Relaxed structures: R-3m B(01-12) on C2/c BiVO4(010)

1 cell of B(01-12) on 1 of BiVO4(010), with [2-1-10] along [001]; the film is strained by +4.4% and +1.6% in the plane and −1.2% along its normal. The learned potential PET-MAD placed the film on the substrate, for up to three pairs of terminations. DFT then relaxed up to 6 Å on each side of the interface, with the rest of the substrate held and the rest of the film rigid, and the same atoms of each slab alone.

The interface (B60Bi8O32V8), relaxed in r2SCAN+rVV10:
108
Lattice="5.1104 0 0 0.0016 5.1177 0 0 0 53.76" pbc="T T F"
O 2.017 1.145 6.898
O 0.517 3.979 6.903
V 1.276 0.001 7.84
Bi 3.841 2.563 7.874
O 5.075 0.831 8.746
O 2.606 4.291 8.727
O 2.585 1.801 9.686
O 5.09 3.321 9.679
V 1.279 2.558 10.581
Bi 3.837 5.117 10.583
O 0.594 1.327 11.527
O 1.96 3.794 11.521
O 3.12 1.288 12.629
O 4.547 3.829 12.629
Bi 1.278 0 13.546
V 3.834 2.559 13.551
O 0 1.835 14.467
O 2.557 3.282 14.467
O 2.556 0.724 15.506
O 0.001 4.394 15.506
V 3.833 0 16.422
Bi 1.278 2.559 16.427
O 4.546 1.271 17.343
O 3.121 3.847 17.343
O 1.991 1.271 18.411
O 0.566 3.847 18.411
V 1.278 0 19.333
Bi 3.834 2.559 19.328
O 0.001 0.724 20.249
O 2.556 4.394 20.249
O 2.555 1.835 21.288
O 0.001 3.282 21.288
Bi 3.833 0 22.209
V 1.278 2.559 22.204
O 0.565 1.288 23.126
O 1.992 3.83 23.126
O 4.55 3.907 24.148
O 3.078 1.34 24.234
Bi 1.22 0.062 25.135
V 3.911 2.584 25.069
O 0.117 1.897 25.852
O 2.816 3.336 26.204
O 5.005 4.556 27.064
O 2.377 0.563 27.221
V 3.448 4.41 27.659
O 2.862 3.102 28.805
Bi 0.863 1.342 28.904
O 4.043 0.244 29.28
B 2.656 3.443 30.173
B 3.519 4.929 30.531
B 1.737 4.951 30.548
B 1.045 3.429 31.18
B 4.195 3.415 31.25
B 2.645 2.428 31.611
B 2.641 0.752 31.743
B 1.174 4.89 32.216
B 4.09 4.892 32.235
B 1.735 3.295 32.853
B 3.505 3.308 32.879
B 2.622 4.855 33.256
B 0.066 0.761 33.583
B 0.953 2.307 33.967
B 4.283 2.308 33.977
B 1.521 0.726 34.617
B 3.724 0.727 34.624
B 0.071 4.849 35.08
B 0.069 3.149 35.211
B 1.537 2.172 35.666
B 3.71 2.172 35.67
B 0.964 0.59 36.323
B 4.284 0.585 36.323
B 0.07 2.115 36.71
B 2.624 3.181 37.053
B 1.728 4.712 37.435
B 3.521 4.708 37.433
B 1.154 3.127 38.092
B 4.096 3.126 38.09
B 2.626 2.149 38.549
B 2.623 0.448 38.68
B 1.155 4.59 39.139
B 4.093 4.589 39.135
B 1.73 3.002 39.792
B 3.52 3.007 39.792
B 2.627 4.532 40.179
B 0.068 0.481 40.523
B 0.965 2.008 40.902
B 4.282 2.012 40.904
B 1.54 0.426 41.559
B 3.708 0.427 41.561
B 0.071 4.566 42.018
B 0.069 2.866 42.149
B 1.537 1.889 42.604
B 3.71 1.889 42.608
B 0.962 0.285 43.247
B 4.285 0.283 43.25
B 0.07 1.818 43.66
B 2.623 2.85 43.937
B 1.736 4.38 44.339
B 3.508 4.38 44.342
B 1.149 2.79 44.954
B 4.091 2.793 44.957
B 2.622 1.816 45.466
B 2.616 0.183 45.56
B 0.99 4.281 46.004
B 4.252 4.282 46.008
B 1.808 2.848 46.555
B 3.433 2.85 46.556
B 2.62 4.219 46.875

The strained slab of R-3m B(01-12) alone (B60), relaxed in r2SCAN+rVV10:
60
Lattice="5.1104 0 0 0.0016 5.1177 0 0 0 30.24" pbc="T T F"
B 2.525 3.462 6.837
B 1.722 4.812 7.13
B 3.327 4.812 7.13
B 0.906 3.374 7.714
B 4.145 3.375 7.714
B 2.525 2.365 8.143
B 2.523 0.723 8.246
B 1.052 4.866 8.746
B 3.997 4.867 8.746
B 1.648 3.277 9.377
B 3.402 3.277 9.378
B 2.525 4.81 9.773
B 5.08 0.733 10.081
B 0.859 2.277 10.473
B 4.19 2.278 10.475
B 1.42 0.692 11.116
B 3.631 0.692 11.117
B 5.083 4.816 11.581
B 5.08 3.116 11.711
B 1.438 2.139 12.166
B 3.611 2.139 12.17
B 0.865 0.557 12.824
B 4.186 0.552 12.823
B 5.082 2.082 13.21
B 2.525 3.148 13.554
B 1.629 4.679 13.936
B 3.422 4.675 13.933
B 1.055 3.094 14.592
B 3.997 3.093 14.59
B 2.527 2.116 15.05
B 2.524 0.415 15.18
B 1.056 4.557 15.639
B 3.994 4.556 15.635
B 1.631 2.969 16.292
B 3.421 2.974 16.293
B 2.528 4.499 16.679
B 5.08 0.448 17.023
B 0.866 1.975 17.402
B 4.183 1.979 17.404
B 1.441 0.393 18.059
B 3.609 0.394 18.061
B 5.083 4.533 18.519
B 5.08 2.833 18.649
B 1.438 1.855 19.104
B 3.611 1.856 19.108
B 0.864 0.252 19.747
B 4.186 0.25 19.751
B 5.082 1.784 20.16
B 2.524 2.817 20.438
B 1.637 4.347 20.839
B 3.409 4.347 20.842
B 1.051 2.757 21.455
B 3.992 2.76 21.457
B 2.523 1.782 21.966
B 2.518 0.15 22.061
B 0.891 4.248 22.504
B 4.153 4.249 22.508
B 1.709 2.815 23.055
B 3.334 2.817 23.056
B 2.521 4.186 23.375

The interface (B60Bi8O32V8), relaxed in r2SCAN+rVV10:
108
Lattice="5.1104 0 0 0.0016 5.1177 0 0 0 53.76" pbc="T T F"
O 2.406 1.825 6.989
O 0.123 3.327 7.018
V 1.275 2.559 7.944
Bi 3.843 5.098 7.976
O 0.452 1.229 8.83
O 2.111 3.873 8.842
O 3.075 1.259 9.787
O 4.592 3.86 9.788
Bi 1.28 0.001 10.691
V 3.83 2.558 10.687
O 5.068 1.871 11.627
O 2.597 3.245 11.632
O 2.556 0.724 12.719
O 0.001 4.394 12.719
V 3.833 0 13.635
Bi 1.278 2.559 13.64
O 4.546 1.271 14.556
O 3.121 3.847 14.556
O 1.991 1.271 15.624
O 0.566 3.847 15.624
V 1.278 0 16.546
Bi 3.834 2.559 16.541
O 0.001 0.724 17.462
O 2.556 4.394 17.462
O 2.555 1.835 18.501
O 0.001 3.282 18.501
Bi 3.833 0 19.422
V 1.278 2.559 19.417
O 0.565 1.288 20.339
O 1.992 3.83 20.339
O 3.12 1.288 21.406
O 4.547 3.829 21.406
Bi 1.278 0 22.323
V 3.834 2.559 22.328
O 0 1.835 23.244
O 2.557 3.282 23.244
O 2.714 0.756 24.292
O 0.068 4.383 24.307
Bi 1.214 2.57 25.204
V 3.846 5.041 25.248
O 3.048 3.685 25.943
O 4.646 0.992 26.362
O 2.08 0.809 27.012
O 0.313 3.747 27.131
V 0.835 0.161 27.83
Bi 3.502 3.035 28.372
O 0.134 1.534 28.816
O 1.725 4.492 29.249
B 0.349 2.113 30.109
B 4.555 3.635 30.42
B 1.194 3.725 30.356
B 1.925 2.192 31.082
B 3.868 2.173 31.145
B 0.328 1.178 31.537
B 0.304 4.625 31.606
B 1.775 3.663 32.084
B 3.98 3.652 32.102
B 1.219 2.078 32.748
B 4.561 2.069 32.779
B 0.327 3.624 33.132
B 2.878 4.647 33.462
B 1.994 1.08 33.855
B 3.77 1.074 33.865
B 1.425 4.617 34.498
B 4.332 4.613 34.504
B 2.879 3.62 34.965
B 2.876 1.919 35.095
B 1.407 0.943 35.554
B 4.344 0.942 35.55
B 1.983 4.473 36.207
B 3.773 4.478 36.208
B 2.878 0.885 36.594
B 0.321 1.951 36.938
B 1.218 3.478 37.317
B 4.535 3.482 37.319
B 1.793 1.896 37.974
B 3.961 1.897 37.976
B 0.323 0.919 38.434
B 0.322 4.336 38.564
B 1.79 3.359 39.019
B 3.963 3.36 39.023
B 1.217 1.777 39.677
B 4.538 1.772 39.676
B 0.324 3.303 40.063
B 2.877 4.369 40.407
B 1.979 0.782 40.788
B 3.773 0.778 40.786
B 1.407 4.315 41.445
B 4.349 4.313 41.443
B 2.879 3.336 41.903
B 2.876 1.636 42.033
B 1.407 0.659 42.492
B 4.344 0.658 42.488
B 1.984 4.171 43.135
B 3.771 4.173 43.131
B 2.878 0.588 43.544
B 0.32 1.62 43.822
B 1.205 3.15 44.226
B 4.543 3.15 44.223
B 1.788 1.563 44.841
B 3.957 1.56 44.839
B 0.319 0.586 45.35
B 0.315 4.071 45.445
B 1.949 3.052 45.892
B 3.797 3.051 45.888
B 1.13 1.62 46.44
B 4.615 1.618 46.439
B 0.317 2.989 46.759
